Relaxed structures from a DFT study of the gas-phase oxidative addition Rh(CH2CHCH2)(CO) + SiH4 → RhH(CH2CHCH2)(SiH3)(CO)

They can include metastable forms and fragments. Learned potentials proposed many of the starting structures.

A free molecule (4 C, 9 H, 1 O, 1 Rh and 1 Si atoms, singlet), relaxed in ωB97X-D3(BJ):
16
pbc="F F F"
Rh 0.144 0.231 0.647
C -1.384 0.686 -0.794
H -1.923 1.463 -0.235
H -1.177 0.93 -1.84
C -1.53 -0.672 -0.414
H -1.263 -1.452 -1.135
C -1.626 -1.008 0.95
H -1.583 -2.054 1.26
H -2.156 -0.33 1.634
C 1.306 -0.424 1.996
O 2.04 -0.832 2.769
H 1.069 1.526 0.383
Si 1.754 0.523 -0.984
H 1.742 1.704 -1.892
H 3.149 0.362 -0.496
H 1.437 -0.654 -1.85
